Relaxed structures from a DFT study of these cases:
- trichloro(cyclopentadienyl)hafnium adsorbed on a full inhibitor layer of butanethiol (bound by BuSH → C4H9S* + ½ H2; 6.1 per nm²) on bare Cu(111)
- the reaction [C4H9S]* + HfCpCl3 → Cl* + [C4H9S]Hf(C5H5)Cl2 (HfCpCl3 = trichloro(cyclopentadienyl)hafnium) at a full inhibitor layer of butanethiol (bound by BuSH → C4H9S* + ½ H2; 6.1 per nm²) on bare Cu(111)
- the reaction HfCpCl3 → Hf(C5H5)Cl2* + Cl* (HfCpCl3 = trichloro(cyclopentadienyl)hafnium) at a full inhibitor layer of butanethiol (bound by BuSH → C4H9S* + ½ H2; 6.1 per nm²) on bare Cu(111)
- the reaction HfCpCl3 → HfCl3* + C5H5* (HfCpCl3 = trichloro(cyclopentadienyl)hafnium) at a full inhibitor layer of butanethiol (bound by BuSH → C4H9S* + ½ H2; 6.1 per nm²) on bare Cu(111)
- trichloro(cyclopentadienyl)hafnium adsorbed on a full inhibitor layer of butanethiol (bound by BuSH → C4H9S* + ½ H2; 6.1 per nm²), less one molecule per cell, on bare Cu(111)
- the reaction [C4H9S]* + HfCpCl3 → Cl* + [C4H9S]Hf(C5H5)Cl2 (HfCpCl3 = trichloro(cyclopentadienyl)hafnium) at a full inhibitor layer of butanethiol (bound by BuSH → C4H9S* + ½ H2; 6.1 per nm²), less one molecule per cell, on bare Cu(111)
- the reaction HfCpCl3 → Hf(C5H5)Cl2* + Cl* (HfCpCl3 = trichloro(cyclopentadienyl)hafnium) at a full inhibitor layer of butanethiol (bound by BuSH → C4H9S* + ½ H2; 6.1 per nm²), less one molecule per cell, on bare Cu(111)

They can include metastable forms and reference structures, such as a clean host or a free molecule. Learned potentials proposed many of the starting structures, and made any amorphous part.

A slab (C28ClCu108H63S7), relaxed in r2SCAN+rVV10 with the first 54 atoms held:
207
Lattice="13.0813 0 0 -6.5407 11.3288 0 0 0 32.5" pbc="T T F"
Cu 2.907 0 6
Cu 7.267 0 6
Cu 11.628 0 6
Cu 0.727 1.259 6
Cu 5.087 1.259 6
Cu 9.448 1.259 6
Cu -1.454 2.518 6
Cu 2.907 2.518 6
Cu 7.267 2.518 6
Cu 0.727 3.776 6
Cu 5.087 3.776 6
Cu 9.448 3.776 6
Cu -1.454 5.035 6
Cu 2.907 5.035 6
Cu 7.267 5.035 6
Cu -3.634 6.294 6
Cu 0.727 6.294 6
Cu 5.087 6.294 6
Cu -1.454 7.553 6
Cu 2.907 7.553 6
Cu 7.267 7.553 6
Cu -3.634 8.811 6
Cu 0.727 8.811 6
Cu 5.087 8.811 6
Cu -5.814 10.07 6
Cu -1.453 10.07 6
Cu 2.907 10.07 6
Cu 1.454 0 8.056
Cu 5.814 0 8.056
Cu 10.174 0 8.056
Cu -0.727 1.259 8.056
Cu 3.634 1.259 8.056
Cu 7.994 1.259 8.056
Cu 1.454 2.518 8.056
Cu 5.814 2.518 8.056
Cu 10.174 2.518 8.056
Cu -0.727 3.776 8.056
Cu 3.634 3.776 8.056
Cu 7.994 3.776 8.056
Cu -2.907 5.035 8.056
Cu 1.454 5.035 8.056
Cu 5.814 5.035 8.056
Cu -0.727 6.294 8.056
Cu 3.634 6.294 8.056
Cu 7.994 6.294 8.056
Cu -2.907 7.553 8.056
Cu 1.454 7.553 8.056
Cu 5.814 7.553 8.056
Cu -5.087 8.811 8.056
Cu -0.727 8.811 8.056
Cu 3.634 8.811 8.056
Cu -2.907 10.07 8.056
Cu 1.454 10.07 8.056
Cu 5.814 10.07 8.056
Cu 2.177 1.244 10.13
Cu 6.526 1.24 10.148
Cu 10.884 1.232 10.114
Cu -0.003 2.508 10.103
Cu 4.35 2.499 10.077
Cu 8.715 2.515 10.118
Cu 6.542 3.739 10.091
Cu 10.875 3.747 10.083
Cu 2.176 3.751 10.128
Cu -0.011 5.018 10.095
Cu 4.325 5.022 10.097
Cu 8.712 5.02 10.104
Cu -2.201 6.294 10.103
Cu 2.175 6.292 10.129
Cu 6.538 6.295 10.091
Cu -0.007 7.517 10.097
Cu 4.353 7.548 10.086
Cu 8.722 7.516 10.112
Cu -2.196 8.799 10.137
Cu 2.161 8.788 10.106
Cu 6.538 8.799 10.137
Cu -4.357 10.065 10.099
Cu 0.001 10.057 10.096
Cu 4.372 10.057 10.12
Cu -2.172 11.303 10.102
Cu 2.173 11.31 10.078
Cu 6.545 11.312 10.111
Cu 9.428 1.237 12.137
Cu 0.791 1.272 12.142
Cu 11.584 2.551 12.1
Cu 5.098 3.794 12.098
Cu -1.466 5.002 12.071
Cu 7.227 5.006 12.091
Cu 5.091 6.257 12.093
Cu 0.72 8.766 12.13
Cu -5.787 10.115 12.146
Cu 2.88 10.07 12.083
Cu 5.068 1.277 12.164
Cu 2.949 2.579 12.168
Cu 7.235 2.569 12.196
Cu 9.439 3.749 12.199
Cu 0.708 3.76 12.15
Cu 2.952 5.04 12.181
Cu 0.715 6.266 12.154
Cu 9.458 6.26 12.207
Cu 7.264 7.428 12.17
Cu -1.462 7.462 12.157
Cu 2.909 7.533 12.17
Cu -3.652 8.768 12.153
Cu 5.136 8.774 12.172
Cu -1.445 10.093 12.152
Cu -3.593 11.256 12.152
Cu 0.722 11.257 12.152
Cu 5.07 11.28 12.167
S -0.651 1.209 13.854
S 7.924 1.19 13.921
S -0.79 8.766 13.905
S 7.777 8.756 13.914
S 3.331 1.237 13.96
S 3.765 8.642 13.955
Cl 1.46 5.035 14.096
S 9.443 4.991 14.095
H -1.467 4.139 14.793
H -1.531 5.908 14.867
H 5.226 7.006 14.974
H 9.77 0.181 15.098
H 5.287 0.4 15.11
H 9.851 1.956 15.146
C -2.082 4.991 15.096
H -3.411 7.822 15.078
H 1.152 9.531 15.12
H 5.215 2.168 15.157
H 0.991 7.764 15.182
H -3.471 9.589 15.225
H -5.674 11.258 15.198
C 9.192 1.093 15.27
C 4.629 1.255 15.281
H 3.511 6.664 15.306
C 4.273 7.446 15.279
C -4.065 8.672 15.286
C 0.45 8.709 15.282
C -0.091 0.404 15.418
H 5.711 10.957 15.641
H 0.776 2.172 16.254
C 0.018 1.429 16.527
H 5.182 8.923 16.537
H 7.763 0.282 16.647
C 8.507 1.087 16.622
C 3.953 1.187 16.639
H -0.93 1.971 16.618
C -2.439 4.919 16.571
H 7.756 7.589 16.644
C 4.374 8.185 16.598
C -4.768 8.533 16.624
C -0.273 8.815 16.608
H -0.819 9.765 16.649
H 3.355 0.27 16.693
H 3.247 2.02 16.736
H -1.033 8.029 16.669
H 7.575 9.335 16.737
H 7.953 2.023 16.752
H 10.112 3.98 16.773
H -3.15 5.72 16.808
H 3.449 8.749 16.764
H -0.674 5.949 17.248
H -0.526 4.209 17.265
C -1.22 5.028 17.481
H 5.557 6.717 17.642
H 3.501 11.292 17.63
H 5.67 0.402 17.676
H 10.241 1.701 17.743
H -3.069 7.76 17.7
H 1.219 7.762 17.748
H -3.193 9.503 17.727
H 1.422 9.503 17.745
H 1.326 0.263 17.777
C 9.492 0.902 17.772
C 4.948 1.217 17.796
H 5.53 2.143 17.751
H 3.825 6.503 17.822
C 4.616 7.26 17.786
C -3.786 8.583 17.791
C 0.668 8.709 17.804
C 0.367 0.786 17.866
H 12.701 0.019 18.103
H 1.153 2.595 18.761
C 0.436 1.805 18.995
C -1.608 5.015 18.953
C 8.801 0.901 19.13
H -0.536 2.28 19.149
C 4.653 8.036 19.096
C -4.48 8.512 19.144
C -0.078 8.801 19.129
H 5.441 8.793 19.076
H 8.061 0.099 19.193
H 3.683 0.173 19.217
C 4.263 1.098 19.151
H -2.151 4.099 19.204
H -2.266 5.855 19.191
H 8.009 7.598 19.234
H -0.807 7.991 19.219
H -0.625 9.745 19.206
H 8.276 1.845 19.299
H 3.574 1.929 19.316
H 3.704 8.553 19.267
H -5.159 9.359 19.277
H -0.735 5.074 19.606
H 9.514 0.763 19.945
H 0.739 1.345 19.937
H 4.988 1.096 19.967
H 4.839 7.385 19.952
H -3.761 8.53 19.965
H 0.601 8.736 19.981

A molecule (C9Cl2H14HfS), relaxed in r2SCAN+rVV10:
27
C9Cl2H14HfS
C 3.664 1.191 -2.578
C 3.211 0.812 -1.174
C 1.766 1.218 -0.905
C 1.321 0.836 0.495
S -0.431 1.306 0.819
H 4.697 0.893 -2.759
H 3.039 0.709 -3.332
H 3.596 2.27 -2.733
H 3.867 1.282 -0.433
H 3.311 -0.269 -1.033
H 1.648 2.298 -1.04
H 1.107 0.736 -1.633
H 1.919 1.332 1.262
H 1.463 -0.242 0.65
Hf -1.145 -0.971 0.911
C -3.398 0.012 0.475
C -3.438 -1.339 0.068
C -3.262 -2.148 1.219
C -3.135 -1.291 2.341
C -3.21 0.042 1.881
H -3.47 0.874 -0.17
H -3.54 -1.696 -0.945
H -3.219 -3.227 1.237
H -2.965 -1.604 3.359
H -3.118 0.93 2.487
Cl 0.1 -2.002 2.62
Cl -0.378 -1.95 -1.087
